Relaxed crystal structures

Pb3Cd2O8 (P63mc), relaxed in r2SCAN:
{"group": "P6_3mc", "cell": {"a": 6.684, "c": 9.987}, "sites": [["Cd", "2b", "1/3", "2/3", 0.93], ["Cd", "2b", "1/3", "2/3", 0.5656], ["Pb", "6c", 0.1643, 0.8357, 0.2763], ["O", "2a", 0, 0, 0.3889], ["O", "2b", "1/3", "2/3", 0.1597], ["O", "6c", 0.4791, 0.5209, 0.3992], ["O", "6c", 0.1661, 0.8339, 0.6784]]}

Pb3Cd2O8 (P4332), relaxed in r2SCAN:
{"group": "P4_332", "cell": {"a": 9.324}, "sites": [["Cd", "8c", -0.012, -0.012, -0.012], ["Pb", "12d", 0.125, 0.3592, 0.8908], ["O", "8c", 0.398, 0.398, 0.398], ["O", "24e", 0.1151, 0.1393, 0.394]]}

Pb3Cd2O8 (P63mc), relaxed in r2SCANh:
{"group": "P6_3mc", "cell": {"a": 6.647, "c": 9.986}, "sites": [["Cd", "2b", "1/3", "2/3", 0.93], ["Cd", "2b", "1/3", "2/3", 0.5638], ["Pb", "6c", 0.1643, 0.8357, 0.2746], ["O", "2a", 0, 0, 0.3862], ["O", "2b", "1/3", "2/3", 0.1588], ["O", "6c", 0.479, 0.521, 0.3963], ["O", "6c", 0.1655, 0.8345, 0.6771]]}

Pb3(AsO4)2 (C2/c), no spin, relaxed in r2SCAN:
{"group": "C2/c", "cell": {"a": 13.849, "b": 6.204, "c": 9.534, "beta": 101.93}, "sites": [["Pb", "4e", 0, 0.2772, 0.25], ["Pb", "8f", 0.3108, 0.3345, 0.3439], ["As", "8f", 0.5989, 0.2494, 0.4445], ["O", "8f", 0.6379, 0.032, 0.3657], ["O", "8f", 0.6298, 0.4694, 0.3548], ["O", "8f", 0.6545, 0.284, 0.6199], ["O", "8f", 0.4772, 0.2384, 0.4424]]}

Cd2Te3O8 (C2/c), relaxed in r2SCAN:
{"group": "C2/c", "cell": {"a": 13.324, "b": 5.638, "c": 12.181, "beta": 97.21}, "sites": [["Te", "4e", 0.5, 0.6202, 0.25], ["Te", "8f", 0.3604, 0.3181, 0.4399], ["Cd", "8f", 0.2728, 0.302, 0.1482], ["O", "8f", 0.4315, 0.4162, 0.1457], ["O", "8f", 0.3819, 0.5955, 0.3511], ["O", "8f", 0.3071, 0.14, 0.3168], ["O", "8f", 0.2412, 0.4793, 0.4713]]}

Cd2Te3O8 (C2), relaxed in r2SCAN:
{"group": "C2", "cell": {"a": 13.465, "b": 5.656, "c": 6.416, "beta": 99.2}, "sites": [["Te", "2b", 0, 0.12, 0.5], ["Te", "4c", 0.3614, 0.3283, 0.8539], ["Cd", "4c", 0.2684, 0.3093, 0.2959], ["O", "4c", 0.4293, 0.4115, 0.3069], ["O", "4c", 0.385, 0.6033, 0.6951], ["O", "4c", 0.3019, 0.148, 0.623], ["O", "4c", 0.248, 0.4741, 0.93]]}

Cd2Te3O8 (P1), relaxed in r2SCAN:
{"group": "P1", "cell": {"a": 6.567, "b": 7.099, "c": 5.784, "alpha": 64.97, "beta": 68.11, "gamma": 74.22}, "sites": [["Te", "1a", 0, 0, 0.946], ["Te", "1a", 0.3999, 0.2967, 0.3818], ["Te", "1a", 0.6315, 0.7533, 0.8957], ["Cd", "1a", 0.8043, 0.4544, 0.5167], ["Cd", "1a", 0.1651, 0.5529, 0.8114], ["O", "1a", 0.2316, 0.866, 0.7389], ["O", "1a", 0.7966, 0.11, 0.7477], ["O", "1a", 0.1527, 0.2552, 0.7523], ["O", "1a", 0.8405, 0.6943, 0.0808], ["O", "1a", 0.1609, 0.4044, 0.2433], ["O", "1a", 0.8499, 0.7245, 0.591], ["O", "1a", 0.4492, 0.5101, 0.4635], ["O", "1a", 0.593, 0.4644, 0.9956]]}
